Relaxed structures from a DFT study of these cases:
- a 2-atom Cu cluster on Cu(100)
- a single Cu adatom on Cu(100)
- a 3-atom Cu cluster on Cu(100)
- a 4-atom Cu cluster on Cu(100)
- a 5-atom Cu cluster on Cu(100)
- a 6-atom Cu cluster on Cu(100)

They can include metastable forms and reference structures, such as a clean host or a free molecule. Learned potentials proposed many of the starting structures, and made any amorphous part.

A slab (Cu83), relaxed in RPBE with the first 32 atoms held:
83
Lattice="10.3891 0 0 0 10.3891 0 0 0 26.409" pbc="T T F"
Cu 0 0 2.063
Cu 2.598 0 2.063
Cu 5.194 0 2.063
Cu 7.792 0 2.063
Cu 0 2.598 2.063
Cu 2.598 2.598 2.063
Cu 5.194 2.598 2.063
Cu 7.792 2.598 2.063
Cu 0 5.194 2.063
Cu 2.598 5.194 2.063
Cu 5.194 5.194 2.063
Cu 7.792 5.194 2.063
Cu 0 7.792 2.063
Cu 2.598 7.792 2.063
Cu 5.194 7.792 2.063
Cu 7.792 7.792 2.063
Cu 1.299 1.299 3.9
Cu 3.896 1.299 3.9
Cu 6.493 1.299 3.9
Cu 9.091 1.299 3.9
Cu 1.299 3.896 3.9
Cu 3.896 3.896 3.9
Cu 6.493 3.896 3.9
Cu 9.091 3.896 3.9
Cu 1.299 6.493 3.9
Cu 3.896 6.493 3.9
Cu 6.493 6.493 3.9
Cu 9.091 6.493 3.9
Cu 1.299 9.091 3.9
Cu 3.896 9.091 3.9
Cu 6.493 9.091 3.9
Cu 9.091 9.091 3.9
Cu 5.195 0.001 5.738
Cu 7.792 0.001 5.738
Cu 2.599 2.6 5.739
Cu 5.196 2.599 5.74
Cu 7.791 2.599 5.739
Cu 10.388 2.6 5.739
Cu 2.599 5.192 5.739
Cu 5.196 5.193 5.74
Cu 7.791 5.193 5.74
Cu 10.388 5.192 5.739
Cu 2.601 7.793 5.736
Cu 5.194 7.791 5.738
Cu 7.792 7.791 5.738
Cu 10.386 7.793 5.736
Cu 2.601 10.388 5.736
Cu 10.386 10.388 5.736
Cu 1.299 1.302 7.574
Cu 3.901 1.299 7.582
Cu 6.493 1.296 7.576
Cu 9.086 1.299 7.582
Cu 1.299 3.896 7.585
Cu 3.907 3.896 7.593
Cu 6.493 3.896 7.586
Cu 9.08 3.896 7.593
Cu 1.299 6.49 7.575
Cu 3.901 6.493 7.582
Cu 6.493 6.497 7.576
Cu 9.086 6.493 7.582
Cu 1.299 9.091 7.567
Cu 3.906 9.091 7.587
Cu 6.493 9.091 7.577
Cu 9.081 9.091 7.587
Cu 5.134 0.006 9.403
Cu 7.853 0.005 9.403
Cu 0.001 2.596 9.357
Cu 2.597 2.596 9.357
Cu 5.185 2.614 9.403
Cu 7.803 2.614 9.403
Cu 0 5.196 9.357
Cu 2.597 5.196 9.357
Cu 5.184 5.178 9.403
Cu 7.802 5.178 9.403
Cu 0.018 7.795 9.353
Cu 2.58 7.794 9.354
Cu 5.134 7.787 9.403
Cu 7.853 7.787 9.403
Cu 0.018 10.387 9.353
Cu 2.58 10.387 9.353
Cu 6.493 1.241 11.036
Cu 6.493 6.551 11.035
Cu 6.493 9.091 11.039

A slab (Cu83), relaxed in PBEsol with the first 32 atoms held:
83
Lattice="10.08 0 0 0 10.08 0 0 0 25.623" pbc="T T F"
Cu 0 0 2.002
Cu 2.52 0 2.002
Cu 5.04 0 2.002
Cu 7.56 0 2.002
Cu 0 2.52 2.002
Cu 2.52 2.52 2.002
Cu 5.04 2.52 2.002
Cu 7.56 2.52 2.002
Cu 0 5.04 2.002
Cu 2.52 5.04 2.002
Cu 5.04 5.04 2.002
Cu 7.56 5.04 2.002
Cu 0 7.56 2.002
Cu 2.52 7.56 2.002
Cu 5.04 7.56 2.002
Cu 7.56 7.56 2.002
Cu 1.26 1.26 3.783
Cu 3.78 1.26 3.783
Cu 6.3 1.26 3.783
Cu 8.82 1.26 3.783
Cu 1.26 3.78 3.783
Cu 3.78 3.78 3.783
Cu 6.3 3.78 3.783
Cu 8.82 3.78 3.783
Cu 1.26 6.3 3.783
Cu 3.78 6.3 3.783
Cu 6.3 6.3 3.783
Cu 8.82 6.3 3.783
Cu 1.26 8.82 3.783
Cu 3.78 8.82 3.783
Cu 6.3 8.82 3.783
Cu 8.82 8.82 3.783
Cu 5.04 0.001 5.568
Cu 7.56 0.001 5.568
Cu 2.521 2.522 5.568
Cu 5.041 2.522 5.569
Cu 7.559 2.522 5.569
Cu 10.079 2.522 5.568
Cu 2.521 5.038 5.569
Cu 5.041 5.038 5.57
Cu 7.559 5.038 5.569
Cu 10.079 5.038 5.569
Cu 2.523 7.561 5.566
Cu 5.04 7.559 5.568
Cu 7.56 7.559 5.568
Cu 10.077 7.561 5.566
Cu 2.523 10.079 5.566
Cu 10.077 10.079 5.566
Cu 1.26 1.263 7.35
Cu 1.26 8.82 7.343
Cu 3.785 1.26 7.357
Cu 6.3 1.257 7.351
Cu 8.815 1.26 7.357
Cu 1.26 3.78 7.36
Cu 3.79 3.78 7.368
Cu 6.3 3.78 7.361
Cu 8.81 3.78 7.368
Cu 1.26 6.297 7.35
Cu 3.785 6.3 7.357
Cu 6.3 6.303 7.351
Cu 8.815 6.3 7.357
Cu 3.79 8.82 7.362
Cu 6.3 8.82 7.352
Cu 8.81 8.82 7.362
Cu 4.981 0.005 9.127
Cu 7.619 0.005 9.127
Cu 0.001 2.519 9.082
Cu 2.52 2.519 9.082
Cu 5.031 2.536 9.127
Cu 7.57 2.536 9.127
Cu 0 5.042 9.082
Cu 2.519 5.041 9.082
Cu 5.03 5.024 9.127
Cu 7.57 5.024 9.127
Cu 0.017 7.563 9.079
Cu 2.503 7.562 9.079
Cu 4.981 7.555 9.127
Cu 7.619 7.555 9.127
Cu 0.017 10.078 9.079
Cu 2.503 10.077 9.079
Cu 6.3 1.204 10.711
Cu 6.3 6.356 10.711
Cu 6.3 8.82 10.714

A slab (Cu84), relaxed in r2SCAN+rVV10 with the first 32 atoms held:
84
Lattice="10.0709 0 0 0 10.0709 0 0 0 25.6" pbc="T T F"
Cu 0 0 2
Cu 2.518 0 2
Cu 5.035 0 2
Cu 7.553 0 2
Cu 0 2.518 2
Cu 2.518 2.518 2
Cu 5.035 2.518 2
Cu 7.553 2.518 2
Cu 0 5.035 2
Cu 2.518 5.035 2
Cu 5.035 5.035 2
Cu 7.553 5.035 2
Cu 0 7.553 2
Cu 2.518 7.553 2
Cu 5.035 7.553 2
Cu 7.553 7.553 2
Cu 1.259 1.259 3.78
Cu 3.777 1.259 3.78
Cu 6.294 1.259 3.78
Cu 8.812 1.259 3.78
Cu 1.259 3.777 3.78
Cu 3.777 3.777 3.78
Cu 6.294 3.777 3.78
Cu 8.812 3.777 3.78
Cu 1.259 6.294 3.78
Cu 3.777 6.294 3.78
Cu 6.294 6.294 3.78
Cu 8.812 6.294 3.78
Cu 1.259 8.812 3.78
Cu 3.777 8.812 3.78
Cu 6.294 8.812 3.78
Cu 8.812 8.812 3.78
Cu 0 0 5.561
Cu 2.521 0 5.562
Cu 5.035 0 5.57
Cu 7.55 0 5.562
Cu 0 2.514 5.563
Cu 2.518 2.517 5.567
Cu 5.035 2.515 5.563
Cu 7.553 2.517 5.567
Cu 0 5.036 5.562
Cu 2.522 5.036 5.563
Cu 5.035 5.036 5.561
Cu 7.549 5.035 5.563
Cu 0 7.557 5.563
Cu 2.518 7.554 5.567
Cu 5.035 7.557 5.563
Cu 7.553 7.554 5.567
Cu 1.26 1.26 7.35
Cu 8.811 1.26 7.35
Cu 1.261 3.775 7.341
Cu 3.775 3.776 7.35
Cu 6.295 3.776 7.35
Cu 8.81 3.774 7.341
Cu 1.261 6.297 7.342
Cu 6.295 6.295 7.35
Cu 8.81 6.297 7.341
Cu 1.26 8.811 7.35
Cu 8.811 8.811 7.35
Cu 3.775 1.261 7.361
Cu 6.296 1.261 7.361
Cu 3.776 6.296 7.35
Cu 3.775 8.81 7.361
Cu 6.297 8.81 7.361
Cu 0.001 0 9.086
Cu 2.514 0 9.086
Cu 5.036 0 9.083
Cu 7.558 0 9.086
Cu 0 2.449 9.127
Cu 2.531 2.504 9.119
Cu 5.035 2.522 9.086
Cu 7.539 2.504 9.118
Cu 0 5.035 9.057
Cu 2.586 5.036 9.127
Cu 5.035 5.036 9.087
Cu 7.484 5.035 9.127
Cu 5.036 7.549 9.086
Cu 0 7.622 9.127
Cu 2.531 7.567 9.118
Cu 7.54 7.567 9.118
Cu 1.229 3.807 10.718
Cu 8.841 3.806 10.718
Cu 1.23 6.265 10.718
Cu 8.842 6.264 10.719

A slab (Cu84), relaxed in RPBE with the first 32 atoms held:
84
Lattice="10.3891 0 0 0 10.3891 0 0 0 26.409" pbc="T T F"
Cu 0 0 2.063
Cu 2.598 0 2.063
Cu 5.194 0 2.063
Cu 7.792 0 2.063
Cu 0 2.598 2.063
Cu 2.598 2.598 2.063
Cu 5.194 2.598 2.063
Cu 7.792 2.598 2.063
Cu 0 5.194 2.063
Cu 2.598 5.194 2.063
Cu 5.194 5.194 2.063
Cu 7.792 5.194 2.063
Cu 0 7.792 2.063
Cu 2.598 7.792 2.063
Cu 5.194 7.792 2.063
Cu 7.792 7.792 2.063
Cu 1.299 1.299 3.9
Cu 3.896 1.299 3.9
Cu 6.493 1.299 3.9
Cu 9.091 1.299 3.9
Cu 1.299 3.896 3.9
Cu 3.896 3.896 3.9
Cu 6.493 3.896 3.9
Cu 9.091 3.896 3.9
Cu 1.299 6.493 3.9
Cu 3.896 6.493 3.9
Cu 6.493 6.493 3.9
Cu 9.091 6.493 3.9
Cu 1.299 9.091 3.9
Cu 3.896 9.091 3.9
Cu 6.493 9.091 3.9
Cu 9.091 9.091 3.9
Cu 0 0 5.734
Cu 2.601 0 5.736
Cu 5.195 0 5.744
Cu 7.789 0 5.736
Cu 0 2.593 5.736
Cu 2.598 2.597 5.74
Cu 5.195 2.594 5.736
Cu 7.791 2.597 5.74
Cu 0 5.195 5.735
Cu 2.602 5.195 5.736
Cu 5.195 5.195 5.734
Cu 7.787 5.195 5.736
Cu 0 7.796 5.736
Cu 2.598 7.793 5.74
Cu 5.195 7.795 5.736
Cu 7.791 7.792 5.74
Cu 1.3 1.3 7.578
Cu 3.894 1.301 7.59
Cu 6.496 1.301 7.59
Cu 9.09 1.3 7.578
Cu 1.301 3.894 7.569
Cu 3.895 3.895 7.578
Cu 6.494 3.895 7.578
Cu 9.088 3.893 7.569
Cu 1.301 6.496 7.57
Cu 3.895 6.495 7.578
Cu 6.494 6.494 7.578
Cu 9.088 6.496 7.569
Cu 1.3 9.09 7.578
Cu 3.894 9.089 7.59
Cu 6.496 9.088 7.59
Cu 9.09 9.089 7.578
Cu 0 5.195 9.332
Cu 0.001 0 9.362
Cu 2.593 0 9.361
Cu 5.195 0 9.359
Cu 7.797 0 9.361
Cu 0 2.526 9.403
Cu 2.611 2.584 9.395
Cu 5.194 2.602 9.361
Cu 7.778 2.583 9.395
Cu 2.668 5.195 9.403
Cu 5.194 5.195 9.362
Cu 7.721 5.195 9.404
Cu 2.612 7.807 9.395
Cu 5.195 7.788 9.361
Cu 7.778 7.806 9.395
Cu 0 7.863 9.403
Cu 1.267 3.927 11.045
Cu 9.121 3.926 11.045
Cu 1.268 6.463 11.045
Cu 9.121 6.462 11.046

A slab (Cu84), relaxed in PBEsol with the first 32 atoms held:
84
Lattice="10.08 0 0 0 10.08 0 0 0 25.623" pbc="T T F"
Cu 0 0 2.002
Cu 2.52 0 2.002
Cu 5.04 0 2.002
Cu 7.56 0 2.002
Cu 0 2.52 2.002
Cu 2.52 2.52 2.002
Cu 5.04 2.52 2.002
Cu 7.56 2.52 2.002
Cu 0 5.04 2.002
Cu 2.52 5.04 2.002
Cu 5.04 5.04 2.002
Cu 7.56 5.04 2.002
Cu 0 7.56 2.002
Cu 2.52 7.56 2.002
Cu 5.04 7.56 2.002
Cu 7.56 7.56 2.002
Cu 1.26 1.26 3.783
Cu 3.78 1.26 3.783
Cu 6.3 1.26 3.783
Cu 8.82 1.26 3.783
Cu 1.26 3.78 3.783
Cu 3.78 3.78 3.783
Cu 6.3 3.78 3.783
Cu 8.82 3.78 3.783
Cu 1.26 6.3 3.783
Cu 3.78 6.3 3.783
Cu 6.3 6.3 3.783
Cu 8.82 6.3 3.783
Cu 1.26 8.82 3.783
Cu 3.78 8.82 3.783
Cu 6.3 8.82 3.783
Cu 8.82 8.82 3.783
Cu 0 0 5.564
Cu 2.523 0 5.565
Cu 5.04 0 5.573
Cu 7.557 0 5.565
Cu 0 2.516 5.566
Cu 2.521 2.52 5.57
Cu 5.04 2.517 5.566
Cu 7.559 2.519 5.57
Cu 0 5.04 5.565
Cu 2.524 5.04 5.566
Cu 5.04 5.04 5.564
Cu 7.556 5.04 5.566
Cu 0 7.564 5.566
Cu 2.521 7.561 5.57
Cu 5.04 7.563 5.566
Cu 7.559 7.561 5.57
Cu 1.262 3.778 7.345
Cu 8.818 3.778 7.345
Cu 1.262 6.303 7.345
Cu 8.818 6.302 7.345
Cu 1.261 1.261 7.353
Cu 3.778 1.262 7.365
Cu 6.302 1.262 7.365
Cu 8.819 1.261 7.353
Cu 3.779 3.779 7.353
Cu 6.301 3.779 7.353
Cu 3.779 6.301 7.354
Cu 6.301 6.301 7.353
Cu 1.261 8.819 7.353
Cu 3.778 8.818 7.365
Cu 6.302 8.818 7.365
Cu 8.819 8.819 7.353
Cu 0 0 9.087
Cu 2.516 0 9.086
Cu 5.04 0 9.084
Cu 7.565 0 9.086
Cu 0 2.451 9.127
Cu 2.533 2.507 9.119
Cu 5.04 2.525 9.086
Cu 7.546 2.506 9.119
Cu 0 5.04 9.057
Cu 2.589 5.04 9.127
Cu 5.04 5.04 9.087
Cu 7.491 5.04 9.128
Cu 0 7.629 9.127
Cu 2.534 7.574 9.119
Cu 5.04 7.556 9.086
Cu 7.546 7.573 9.119
Cu 1.23 3.81 10.72
Cu 8.849 3.809 10.72
Cu 1.231 6.271 10.72
Cu 8.85 6.27 10.721

A slab (Cu85), relaxed in r2SCAN+rVV10 with the first 32 atoms held:
85
Lattice="10.0709 0 0 0 10.0709 0 0 0 25.6" pbc="T T F"
Cu 0 0 2
Cu 2.518 0 2
Cu 5.035 0 2
Cu 7.553 0 2
Cu 0 2.518 2
Cu 2.518 2.518 2
Cu 5.035 2.518 2
Cu 7.553 2.518 2
Cu 0 5.035 2
Cu 2.518 5.035 2
Cu 5.035 5.035 2
Cu 7.553 5.035 2
Cu 0 7.553 2
Cu 2.518 7.553 2
Cu 5.035 7.553 2
Cu 7.553 7.553 2
Cu 1.259 1.259 3.78
Cu 3.777 1.259 3.78
Cu 6.294 1.259 3.78
Cu 8.812 1.259 3.78
Cu 1.259 3.777 3.78
Cu 3.777 3.777 3.78
Cu 6.294 3.777 3.78
Cu 8.812 3.777 3.78
Cu 1.259 6.294 3.78
Cu 3.777 6.294 3.78
Cu 6.294 6.294 3.78
Cu 8.812 6.294 3.78
Cu 1.259 8.812 3.78
Cu 3.777 8.812 3.78
Cu 6.294 8.812 3.78
Cu 8.812 8.812 3.78
Cu 0.002 0.004 5.565
Cu 2.516 0.001 5.566
Cu 5.034 0.004 5.563
Cu 7.553 0.003 5.565
Cu 0.003 2.517 5.568
Cu 2.514 2.518 5.565
Cu 5.037 2.516 5.562
Cu 7.557 2.518 5.561
Cu 0.003 5.032 5.561
Cu 2.515 5.032 5.566
Cu 5.037 5.033 5.566
Cu 7.553 5.034 5.563
Cu 0.003 7.553 5.562
Cu 2.512 7.553 5.563
Cu 5.032 7.555 5.561
Cu 7.556 7.553 5.561
Cu 3.774 1.258 7.348
Cu 6.295 3.779 7.345
Cu 3.77 6.29 7.338
Cu 6.295 6.294 7.339
Cu 8.816 6.29 7.339
Cu 3.769 8.814 7.339
Cu 6.296 8.818 7.339
Cu 8.812 8.816 7.338
Cu 1.258 1.248 7.37
Cu 6.299 1.256 7.352
Cu 8.815 1.256 7.358
Cu 1.264 3.777 7.361
Cu 3.778 3.779 7.352
Cu 8.813 3.779 7.355
Cu 1.258 6.298 7.354
Cu 1.256 8.814 7.355
Cu 0.014 0 9.132
Cu 2.511 0.011 9.128
Cu 5.03 0.063 9.122
Cu 7.556 0.06 9.131
Cu 0 2.517 9.082
Cu 2.522 2.517 9.085
Cu 5.039 2.517 9.083
Cu 7.55 2.535 9.083
Cu 0.004 5.034 9.084
Cu 2.508 5.022 9.117
Cu 5.045 4.971 9.131
Cu 7.566 5.015 9.115
Cu 0.007 7.539 9.115
Cu 7.593 7.515 9.092
Cu 2.447 7.556 9.138
Cu 5.027 7.554 9.056
Cu 3.808 6.317 10.718
Cu 6.272 6.338 10.736
Cu 3.827 8.776 10.73
Cu 6.298 8.793 10.734
Cu 8.754 8.786 10.719

A slab (Cu85), relaxed in r2SCAN+rVV10 with the first 32 atoms held:
85
Lattice="10.0709 0 0 0 10.0709 0 0 0 25.6" pbc="T T F"
Cu 0 0 2
Cu 2.518 0 2
Cu 5.035 0 2
Cu 7.553 0 2
Cu 0 2.518 2
Cu 2.518 2.518 2
Cu 5.035 2.518 2
Cu 7.553 2.518 2
Cu 0 5.035 2
Cu 2.518 5.035 2
Cu 5.035 5.035 2
Cu 7.553 5.035 2
Cu 0 7.553 2
Cu 2.518 7.553 2
Cu 5.035 7.553 2
Cu 7.553 7.553 2
Cu 1.259 1.259 3.78
Cu 3.777 1.259 3.78
Cu 6.294 1.259 3.78
Cu 8.812 1.259 3.78
Cu 1.259 3.777 3.78
Cu 3.777 3.777 3.78
Cu 6.294 3.777 3.78
Cu 8.812 3.777 3.78
Cu 1.259 6.294 3.78
Cu 3.777 6.294 3.78
Cu 6.294 6.294 3.78
Cu 8.812 6.294 3.78
Cu 1.259 8.812 3.78
Cu 3.777 8.812 3.78
Cu 6.294 8.812 3.78
Cu 8.812 8.812 3.78
Cu 0.001 0.001 5.568
Cu 2.518 0.006 5.559
Cu 5.034 0.001 5.568
Cu 7.553 0.003 5.568
Cu 0.006 2.518 5.559
Cu 2.518 2.518 5.57
Cu 5.03 2.518 5.559
Cu 7.553 2.518 5.557
Cu 0.001 5.034 5.568
Cu 2.518 5.03 5.559
Cu 5.034 5.034 5.568
Cu 7.553 5.033 5.568
Cu 0.003 7.553 5.568
Cu 2.518 7.553 5.557
Cu 5.033 7.553 5.568
Cu 7.553 7.553 5.569
Cu 6.291 1.263 7.345
Cu 8.815 1.263 7.345
Cu 6.291 3.772 7.345
Cu 8.815 3.772 7.345
Cu 1.263 6.291 7.345
Cu 3.772 6.291 7.345
Cu 6.288 6.288 7.348
Cu 8.818 6.288 7.348
Cu 1.263 8.815 7.345
Cu 3.772 8.815 7.345
Cu 6.288 8.818 7.348
Cu 8.818 8.818 7.348
Cu 1.258 1.258 7.36
Cu 3.777 1.258 7.36
Cu 1.258 3.777 7.36
Cu 3.777 3.777 7.36
Cu 7.553 7.553 9.042
Cu 0.017 0.017 9.113
Cu 5.018 0.017 9.113
Cu 7.553 0.072 9.114
Cu 2.518 2.518 9.087
Cu 5.04 2.518 9.087
Cu 7.553 2.518 9.085
Cu 10.067 2.518 9.087
Cu 0.017 5.018 9.113
Cu 2.518 5.04 9.087
Cu 5.018 5.018 9.113
Cu 7.553 4.963 9.114
Cu 0.072 7.553 9.114
Cu 2.518 7.553 9.085
Cu 4.963 7.553 9.114
Cu 2.518 10.067 9.087
Cu 6.304 6.304 10.72
Cu 8.803 6.304 10.72
Cu 6.304 8.803 10.72
Cu 8.803 8.803 10.72
Cu 7.553 7.553 12.321

A slab (Cu85), relaxed in RPBE with the first 32 atoms held:
85
Lattice="10.3891 0 0 0 10.3891 0 0 0 26.409" pbc="T T F"
Cu 0 0 2.063
Cu 2.598 0 2.063
Cu 5.194 0 2.063
Cu 7.792 0 2.063
Cu 0 2.598 2.063
Cu 2.598 2.598 2.063
Cu 5.194 2.598 2.063
Cu 7.792 2.598 2.063
Cu 0 5.194 2.063
Cu 2.598 5.194 2.063
Cu 5.194 5.194 2.063
Cu 7.792 5.194 2.063
Cu 0 7.792 2.063
Cu 2.598 7.792 2.063
Cu 5.194 7.792 2.063
Cu 7.792 7.792 2.063
Cu 1.299 1.299 3.9
Cu 3.896 1.299 3.9
Cu 6.493 1.299 3.9
Cu 9.091 1.299 3.9
Cu 1.299 3.896 3.9
Cu 3.896 3.896 3.9
Cu 6.493 3.896 3.9
Cu 9.091 3.896 3.9
Cu 1.299 6.493 3.9
Cu 3.896 6.493 3.9
Cu 6.493 6.493 3.9
Cu 9.091 6.493 3.9
Cu 1.299 9.091 3.9
Cu 3.896 9.091 3.9
Cu 6.493 9.091 3.9
Cu 9.091 9.091 3.9
Cu 0.002 0.004 5.738
Cu 2.595 0.001 5.739
Cu 5.194 0.004 5.737
Cu 7.792 0.004 5.738
Cu 0.003 2.597 5.741
Cu 2.593 2.598 5.739
Cu 5.196 2.595 5.735
Cu 7.796 2.598 5.734
Cu 0.003 5.191 5.734
Cu 2.594 5.191 5.739
Cu 5.196 5.192 5.739
Cu 7.792 5.193 5.736
Cu 0.003 7.792 5.735
Cu 2.592 7.792 5.736
Cu 5.192 7.793 5.734
Cu 7.795 7.792 5.734
Cu 1.298 1.288 7.599
Cu 3.893 1.298 7.577
Cu 6.498 1.296 7.58
Cu 9.094 1.296 7.586
Cu 1.304 3.897 7.59
Cu 3.898 3.899 7.581
Cu 6.494 3.898 7.574
Cu 9.091 3.898 7.583
Cu 1.298 6.497 7.583
Cu 3.889 6.489 7.566
Cu 6.494 6.493 7.567
Cu 9.095 6.489 7.567
Cu 1.296 9.092 7.583
Cu 3.889 9.093 7.567
Cu 6.495 9.097 7.567
Cu 9.09 9.095 7.565
Cu 5.186 7.793 9.33
Cu 0.015 0 9.409
Cu 2.59 0.012 9.405
Cu 5.189 0.065 9.399
Cu 7.795 0.062 9.408
Cu 0 2.597 9.358
Cu 2.602 2.596 9.36
Cu 5.198 2.596 9.359
Cu 7.789 2.616 9.358
Cu 5.205 5.128 9.408
Cu 0.005 5.194 9.359
Cu 2.587 5.181 9.393
Cu 7.806 5.174 9.392
Cu 0.007 7.778 9.392
Cu 2.524 7.795 9.416
Cu 7.833 7.753 9.368
Cu 3.929 6.517 11.045
Cu 9.031 9.064 11.046
Cu 6.47 6.538 11.064
Cu 3.948 9.054 11.057
Cu 6.497 9.071 11.061

A slab (Cu85), relaxed in PBEsol with the first 32 atoms held:
85
Lattice="10.08 0 0 0 10.08 0 0 0 25.623" pbc="T T F"
Cu 0 0 2.002
Cu 2.52 0 2.002
Cu 5.04 0 2.002
Cu 7.56 0 2.002
Cu 0 2.52 2.002
Cu 2.52 2.52 2.002
Cu 5.04 2.52 2.002
Cu 7.56 2.52 2.002
Cu 0 5.04 2.002
Cu 2.52 5.04 2.002
Cu 5.04 5.04 2.002
Cu 7.56 5.04 2.002
Cu 0 7.56 2.002
Cu 2.52 7.56 2.002
Cu 5.04 7.56 2.002
Cu 7.56 7.56 2.002
Cu 1.26 1.26 3.783
Cu 3.78 1.26 3.783
Cu 6.3 1.26 3.783
Cu 8.82 1.26 3.783
Cu 1.26 3.78 3.783
Cu 3.78 3.78 3.783
Cu 6.3 3.78 3.783
Cu 8.82 3.78 3.783
Cu 1.26 6.3 3.783
Cu 3.78 6.3 3.783
Cu 6.3 6.3 3.783
Cu 8.82 6.3 3.783
Cu 1.26 8.82 3.783
Cu 3.78 8.82 3.783
Cu 6.3 8.82 3.783
Cu 8.82 8.82 3.783
Cu 0.002 0.004 5.568
Cu 2.518 0.001 5.569
Cu 5.039 0.004 5.566
Cu 7.56 0.003 5.568
Cu 0.003 2.519 5.571
Cu 2.516 2.52 5.568
Cu 5.041 2.518 5.565
Cu 7.564 2.52 5.564
Cu 0.003 5.036 5.564
Cu 2.517 5.037 5.569
Cu 5.041 5.038 5.569
Cu 7.56 5.038 5.566
Cu 0.003 7.56 5.565
Cu 2.514 7.56 5.566
Cu 5.037 7.561 5.564
Cu 7.563 7.56 5.564
Cu 6.301 3.782 7.349
Cu 3.773 6.296 7.341
Cu 6.301 6.3 7.342
Cu 8.824 6.296 7.342
Cu 3.773 8.822 7.343
Cu 6.302 8.826 7.343
Cu 8.82 8.824 7.341
Cu 1.259 1.249 7.373
Cu 3.777 1.259 7.352
Cu 6.305 1.258 7.355
Cu 8.823 1.257 7.361
Cu 1.265 3.781 7.365
Cu 3.782 3.783 7.356
Cu 8.821 3.782 7.358
Cu 1.259 6.303 7.358
Cu 1.257 8.822 7.359
Cu 0.014 0 9.133
Cu 2.513 0.011 9.128
Cu 5.035 0.063 9.123
Cu 7.563 0.06 9.132
Cu 0 2.519 9.083
Cu 2.525 2.519 9.085
Cu 5.043 2.519 9.084
Cu 7.557 2.538 9.083
Cu 0.004 5.039 9.084
Cu 2.51 5.026 9.117
Cu 5.05 4.976 9.132
Cu 7.573 5.02 9.116
Cu 0.007 7.546 9.116
Cu 7.599 7.522 9.093
Cu 2.449 7.563 9.139
Cu 5.032 7.561 9.056
Cu 3.812 6.323 10.72
Cu 6.277 6.343 10.738
Cu 3.83 8.784 10.732
Cu 6.304 8.801 10.736
Cu 8.762 8.794 10.721

A slab (Cu85), relaxed in RPBE with the first 32 atoms held:
85
Lattice="10.3891 0 0 0 10.3891 0 0 0 26.409" pbc="T T F"
Cu 0 0 2.063
Cu 2.598 0 2.063
Cu 5.194 0 2.063
Cu 7.792 0 2.063
Cu 0 2.598 2.063
Cu 2.598 2.598 2.063
Cu 5.194 2.598 2.063
Cu 7.792 2.598 2.063
Cu 0 5.194 2.063
Cu 2.598 5.194 2.063
Cu 5.194 5.194 2.063
Cu 7.792 5.194 2.063
Cu 0 7.792 2.063
Cu 2.598 7.792 2.063
Cu 5.194 7.792 2.063
Cu 7.792 7.792 2.063
Cu 1.299 1.299 3.9
Cu 3.896 1.299 3.9
Cu 6.493 1.299 3.9
Cu 9.091 1.299 3.9
Cu 1.299 3.896 3.9
Cu 3.896 3.896 3.9
Cu 6.493 3.896 3.9
Cu 9.091 3.896 3.9
Cu 1.299 6.493 3.9
Cu 3.896 6.493 3.9
Cu 6.493 6.493 3.9
Cu 9.091 6.493 3.9
Cu 1.299 9.091 3.9
Cu 3.896 9.091 3.9
Cu 6.493 9.091 3.9
Cu 9.091 9.091 3.9
Cu 0.001 0.001 5.741
Cu 2.598 0.006 5.732
Cu 5.193 0.001 5.741
Cu 7.792 0.003 5.741
Cu 0.006 2.598 5.732
Cu 2.598 2.598 5.743
Cu 5.189 2.598 5.732
Cu 7.792 2.598 5.73
Cu 0.001 5.193 5.741
Cu 2.598 5.189 5.732
Cu 5.193 5.193 5.741
Cu 7.792 5.192 5.741
Cu 0.003 7.792 5.741
Cu 2.597 7.792 5.73
Cu 5.192 7.792 5.741
Cu 7.792 7.792 5.743
Cu 1.298 1.298 7.588
Cu 3.897 1.298 7.589
Cu 6.49 1.303 7.573
Cu 9.094 1.303 7.572
Cu 1.298 3.897 7.589
Cu 3.897 3.897 7.589
Cu 6.49 3.892 7.573
Cu 9.094 3.892 7.573
Cu 1.303 6.49 7.573
Cu 3.892 6.49 7.573
Cu 6.487 6.487 7.576
Cu 9.097 6.487 7.576
Cu 1.303 9.094 7.572
Cu 3.892 9.094 7.573
Cu 6.487 9.097 7.576
Cu 9.097 9.097 7.576
Cu 7.792 7.792 9.316
Cu 0.018 0.018 9.389
Cu 5.177 0.018 9.389
Cu 7.792 0.074 9.391
Cu 2.598 2.597 9.363
Cu 5.199 2.597 9.363
Cu 7.792 2.597 9.361
Cu 10.385 2.597 9.363
Cu 7.792 5.12 9.391
Cu 0.018 5.177 9.389
Cu 2.597 5.199 9.363
Cu 5.177 5.177 9.389
Cu 0.074 7.792 9.391
Cu 2.597 7.792 9.361
Cu 5.12 7.792 9.391
Cu 2.597 10.385 9.363
Cu 6.503 6.503 11.048
Cu 9.081 6.503 11.048
Cu 6.503 9.081 11.048
Cu 9.081 9.081 11.047
Cu 7.792 7.792 12.698
